Relaxed structures: Pd(001) on Al2O3(0001) (corundum structure)

The metal film is strained to fit the substrate, and the learned potential PET-MAD placed it. DFT then relaxed the substrate's upper half and the film's two nearest planes, with the rest of the film rigid.

The substrate's slab alone (40 Al and 60 O atoms), relaxed in r2SCAN+rVV10:
100
Lattice="0 8.2309 0 -11.8803 4.1154 0 0 0 25.7861" pbc="T T F"
Al -4.754 2.741 5.5
Al -0.002 2.741 5.5
Al -7.13 6.857 5.5
Al -2.378 6.857 5.5
Al -9.506 10.972 5.5
O -0.876 1.307 5.658
O -3.074 2.702 5.659
O -10.311 4.216 5.658
O -5.559 4.216 5.658
O -0.807 4.216 5.658
O -8.004 5.422 5.658
O -3.252 5.422 5.658
O -10.203 6.817 5.659
O -5.45 6.817 5.659
O -0.698 6.817 5.659
O -7.935 8.332 5.658
O -3.183 8.332 5.658
O -10.38 9.538 5.658
O -5.628 9.537 5.658
O -7.827 10.933 5.659
Al -7.13 4.114 6.536
Al -2.378 4.114 6.536
Al -9.506 8.229 6.536
Al -4.754 8.229 6.536
Al -0.002 8.229 6.536
Al -2.378 1.37 6.803
Al -9.506 5.486 6.803
Al -4.754 5.486 6.803
Al -0.002 5.486 6.803
Al -7.13 9.601 6.803
O -6.387 2.836 7.804
O -1.635 2.836 7.804
O -8.607 4.111 7.804
O -3.855 4.111 7.804
O -11.146 5.396 7.804
O -6.394 5.396 7.804
O -1.641 5.396 7.804
O -8.763 6.952 7.804
O -4.011 6.952 7.804
O -10.983 8.226 7.804
O -6.231 8.226 7.804
O -1.479 8.226 7.804
O -8.77 9.512 7.804
O -4.017 9.512 7.804
O -11.139 11.067 7.804
Al -4.752 2.744 8.661
Al 0 2.744 8.661
Al -7.128 6.859 8.661
Al -2.376 6.859 8.661
Al -9.504 10.975 8.661
Al 0 -0.001 9.115
Al -7.129 4.115 9.115
Al -2.377 4.115 9.115
Al -9.505 8.23 9.115
Al -4.753 8.23 9.115
O -0.735 1.46 9.988
O -3.274 2.749 9.988
O -10.249 4.021 9.988
O -5.497 4.021 9.988
O -0.745 4.021 9.988
O -7.863 5.575 9.988
O -3.111 5.575 9.988
O -10.402 6.864 9.988
O -5.65 6.864 9.988
O -0.898 6.864 9.988
O -7.873 8.136 9.988
O -3.121 8.136 9.988
O -10.239 9.69 9.988
O -5.487 9.69 9.988
O -8.026 10.98 9.988
Al -2.377 1.371 10.989
Al -9.505 5.486 10.989
Al -4.753 5.486 10.989
Al -0.001 5.486 10.989
Al -7.129 9.602 10.989
Al -4.753 2.743 11.26
Al -0.001 2.743 11.26
Al -7.129 6.858 11.26
Al -2.377 6.858 11.26
Al -9.505 10.973 11.26
O -3.878 1.434 12.133
O -6.324 2.639 12.133
O -1.572 2.639 12.133
O -8.81 4.155 12.133
O -4.058 4.155 12.133
O -11.006 5.549 12.133
O -6.254 5.549 12.133
O -1.502 5.549 12.133
O -8.7 6.754 12.133
O -3.948 6.754 12.133
O -11.186 8.27 12.133
O -6.434 8.27 12.133
O -1.681 8.27 12.133
O -8.63 9.665 12.133
O -11.076 10.87 12.133
Al -7.129 4.114 12.281
Al -2.377 4.114 12.281
Al -9.505 8.23 12.281
Al -4.753 8.23 12.281
Al -0.001 8.23 12.281

The strained film alone (48 Pd atoms), relaxed in r2SCAN+rVV10:
48
Lattice="0 8.2309 0 -11.8803 4.1154 0 0 0 25.7861" pbc="T T F"
Pd -5.02 2.149 14.852
Pd -1.06 2.149 14.852
Pd -10.96 4.207 14.852
Pd -7 4.207 14.852
Pd -3.04 4.207 14.852
Pd -8.98 6.264 14.852
Pd -5.02 6.264 14.852
Pd -1.06 6.264 14.852
Pd -10.96 8.322 14.852
Pd -7 8.322 14.852
Pd -3.04 8.322 14.852
Pd -8.98 10.38 14.852
Pd -3.041 2.149 16.665
Pd -8.981 4.207 16.665
Pd -5.021 4.207 16.665
Pd -1.061 4.207 16.665
Pd -10.961 6.264 16.665
Pd -7.001 6.264 16.665
Pd -3.041 6.264 16.665
Pd -8.981 8.322 16.665
Pd -5.021 8.322 16.665
Pd -1.061 8.322 16.665
Pd -10.961 10.38 16.665
Pd -7.001 10.38 16.665
Pd -5.022 2.149 18.492
Pd -1.062 2.149 18.492
Pd -10.962 4.206 18.492
Pd -7.002 4.206 18.492
Pd -3.042 4.206 18.492
Pd -8.982 6.264 18.492
Pd -5.022 6.264 18.492
Pd -1.062 6.264 18.492
Pd -10.962 8.322 18.492
Pd -7.002 8.322 18.492
Pd -3.042 8.322 18.492
Pd -8.982 10.38 18.492
Pd -3.042 2.149 20.438
Pd -8.982 4.206 20.438
Pd -5.022 4.206 20.438
Pd -1.062 4.206 20.438
Pd -10.962 6.264 20.438
Pd -7.002 6.264 20.438
Pd -3.042 6.264 20.438
Pd -8.982 8.322 20.438
Pd -5.022 8.322 20.438
Pd -1.062 8.322 20.438
Pd -10.962 10.38 20.438
Pd -7.002 10.38 20.438
